Relaxed structures: P4/nmm LaOF(001) on Pa-3 RuSe2(100)

2 cells of LaOF(001) on 1 of RuSe2(100), with [1-10] along [010]; the film is strained by +3.8% and +3.8% in the plane and −2.6% along its normal. The learned potential PET-MAD placed the film on the substrate, for up to three pairs of terminations. DFT then relaxed up to 6 Å on each side of the interface, with the rest of the substrate held and the rest of the film rigid, and the same atoms of each slab alone.

The interface (16 F, 16 La, 16 O, 16 Ru and 32 Se atoms), relaxed in r2SCAN+rVV10:
96
Lattice="5.9569 0 0 0 5.9569 0 0 0 60.48" pbc="T T F"
Se 5.226 0.703 7.405
Se 3.707 3.687 7.402
Ru 5.888 2.888 8.224
Ru 3.046 5.866 8.226
Se 2.259 2.216 8.735
Se 0.719 5.192 8.736
Se 5.238 2.257 10.371
Se 3.7 5.235 10.371
Ru 0.002 0.006 11.065
Ru 2.982 2.984 11.064
Se 2.253 0.734 11.783
Se 0.727 3.71 11.781
Se 5.243 0.714 13.336
Se 3.692 3.692 13.336
Ru 2.978 0 14.05
Ru 0 2.978 14.05
Se 2.264 2.264 14.763
Se 0.714 5.243 14.763
Se 5.243 2.264 16.314
Se 3.692 5.243 16.314
Ru 0 0 17.028
Ru 2.978 2.978 17.028
Se 2.264 0.714 17.742
Se 0.714 3.692 17.742
Se 5.243 0.714 19.293
Se 3.692 3.692 19.293
Ru 2.978 0 20.006
Ru 0 2.978 20.006
Se 2.264 2.264 20.72
Se 0.714 5.243 20.72
Se 5.243 2.264 22.271
Se 3.692 5.243 22.271
Ru 0 0 22.985
Ru 2.978 2.978 22.985
Se 2.264 0.714 23.699
Se 0.714 3.692 23.699
Se 5.239 0.712 25.241
Se 3.692 3.692 25.243
Ru 2.978 0 25.967
Ru 5.952 2.976 25.965
Se 2.263 2.26 26.673
Se 0.71 5.244 26.678
Se 5.21 2.212 28.223
Se 3.697 5.211 28.228
Ru 2.942 2.942 28.853
Ru 0.016 5.883 28.867
Se 2.269 0.731 29.627
Se 0.682 3.66 29.598
F 3.4 3.627 30.889
F 5.483 0.293 30.958
La 4.611 2.096 32.304
La 1.638 5.07 32.362
O 3.146 0.618 33.46
O 0.129 3.576 33.456
O 0.2 0.601 33.597
O 3.092 3.603 33.601
La 1.638 2.097 34.747
La 4.619 5.078 34.723
F 0.149 0.611 36.358
F 3.128 0.61 36.358
F 0.149 3.589 36.358
F 3.127 3.589 36.358
La 4.617 2.1 37.975
La 1.639 5.078 37.975
O 0.149 0.61 39.181
O 3.127 0.611 39.183
O 0.149 3.589 39.183
O 3.128 3.589 39.181
La 1.639 2.1 40.389
La 4.617 5.079 40.389
F 0.149 0.611 42.006
F 3.128 0.61 42.006
F 0.149 3.589 42.006
F 3.127 3.589 42.006
La 4.617 2.1 43.623
La 1.639 5.078 43.623
O 0.149 0.61 44.829
O 3.127 0.611 44.83
O 0.149 3.589 44.83
O 3.128 3.589 44.829
La 1.639 2.1 46.037
La 4.617 5.079 46.037
F 0.149 0.611 47.654
F 3.128 0.61 47.654
F 0.149 3.589 47.654
F 3.127 3.589 47.654
La 4.613 2.1 49.297
La 1.635 5.079 49.297
O 3.129 0.614 50.373
O 0.151 3.593 50.373
O 0.154 0.612 50.65
O 3.133 3.59 50.65
La 1.644 2.103 51.731
La 4.622 5.082 51.731
F 3.151 0.638 53.072
F 0.172 3.616 53.072

The strained slab of P4/nmm LaOF(001) alone (16 F, 16 La and 16 O atoms), relaxed in r2SCAN+rVV10:
48
Lattice="5.9569 0 0 0 5.9569 0 0 0 35.84" pbc="T T F"
F 0.146 0.615 6.896
F 3.124 3.594 6.896
La 4.605 2.095 8.209
La 1.627 5.074 8.209
O 3.115 0.605 9.277
O 0.136 3.584 9.277
O 0.136 0.605 9.57
O 3.114 3.583 9.57
La 1.625 2.094 10.646
La 4.603 5.073 10.646
F 0.133 0.604 12.272
F 3.112 0.603 12.272
F 0.134 3.581 12.272
F 3.112 3.582 12.272
La 4.602 2.093 13.889
La 1.623 5.071 13.889
O 0.134 0.603 15.095
O 3.112 0.604 15.097
O 0.134 3.582 15.097
O 3.112 3.582 15.095
La 1.624 2.093 16.303
La 4.602 5.071 16.303
F 0.133 0.604 17.92
F 3.112 0.603 17.92
F 0.134 3.581 17.92
F 3.112 3.582 17.92
La 4.602 2.093 19.537
La 1.623 5.071 19.537
O 0.134 0.603 20.743
O 3.112 0.604 20.744
O 0.134 3.582 20.744
O 3.112 3.582 20.743
La 1.624 2.093 21.951
La 4.602 5.071 21.951
F 0.133 0.604 23.568
F 3.112 0.603 23.568
F 0.134 3.581 23.568
F 3.112 3.582 23.568
La 4.598 2.093 25.211
La 1.619 5.072 25.211
O 3.114 0.607 26.287
O 0.135 3.585 26.287
O 0.139 0.604 26.564
O 3.117 3.583 26.564
La 1.629 2.096 27.645
La 4.607 5.074 27.645
F 3.135 0.631 28.986
F 0.157 3.609 28.986
